Crystal record: Ba2Sc2Si2O (I4/mmm)

Ba2Sc2Si2O was built from Ca2Sc2Si2O (I4/mmm; itself a constructed crystal) by replacing Ca by Ba.

How was it computed?
Structure relaxed by r2SCAN in the program VASP. Relaxed separately: PBEsol (VASP) and the machine-learned potential SevenNet-l3i5.

Computing times, on virtual CPUs of a shared Intel Xeon server
Method | k-points | One run
r2SCAN (VASP) | 6×6×6 | 5 min on 1 CPU
PBEsol (VASP) | 6×6×6 | 2.2 min on 1 CPU
LAK (VASP) | 6×6×6 | 7.5 min on 1 CPU
r2SCAN-L (VASP) | 6×6×6 | 8.1 min on 4 CPUs
sX-LDA (VASP) | 4×4×4 | 10 min on 16 CPUs
HSE06 (VASP) | 8×8×8 | 32 min on 16 CPUs
SevenNet-l3i5 | n/a | under 1 s on 1 CPU
One run is the wall time to compute the 7-atom cell from scratch, at fixed geometry with those k-points, plus any analysis of its bands, orbitals and charges, which differs between methods. HSE06 (VASP) takes its exact exchange from every second k-point along each axis.

Where are the atoms?
data_Ba2Sc2Si2O
_symmetry_space_group_name_H-M 'I4/mmm'
_symmetry_Int_Tables_number 139
_cell_length_a 4.448
_cell_length_b 4.448
_cell_length_c 17.484
_cell_angle_alpha 90
_cell_angle_beta 90
_cell_angle_gamma 90
loop_
_atom_site_label
_atom_site_fract_x
_atom_site_fract_y
_atom_site_fract_z
O1 0 0 0
Si1 0 0 0.3933
Ba1 0 0 0.1683
Sc1 0 0.5 0

Sc has 2 O at 2.22 and 4 Si at 2.90 Å.

What does the calculation predict?
Property | r2SCAN | PBEsol | SevenNet-l3i5
Formation energy (eV/atom) | −1.431 | −1.346 | −1.226
Volume per atom (Å³) | 24.71 | 23.62 | 25.22
Bulk modulus (GPa) | n/a | 43 | 34
Shear modulus (GPa) | n/a | 33 | 21
Debye temperature from elasticity (K) | n/a | 316 | 252
Highest TO phonon at Γ (cm⁻¹) | 348 | 373 | 324

It has no band gap in r2SCAN. It has none in HSE06 either.

What is known of its stability?
At 0 K, r2SCAN finds no imaginary vibration at the zone centre, though SevenNet-l3i5 finds it unstable, with imaginary vibration at the zone centre (down to 85i cm⁻¹).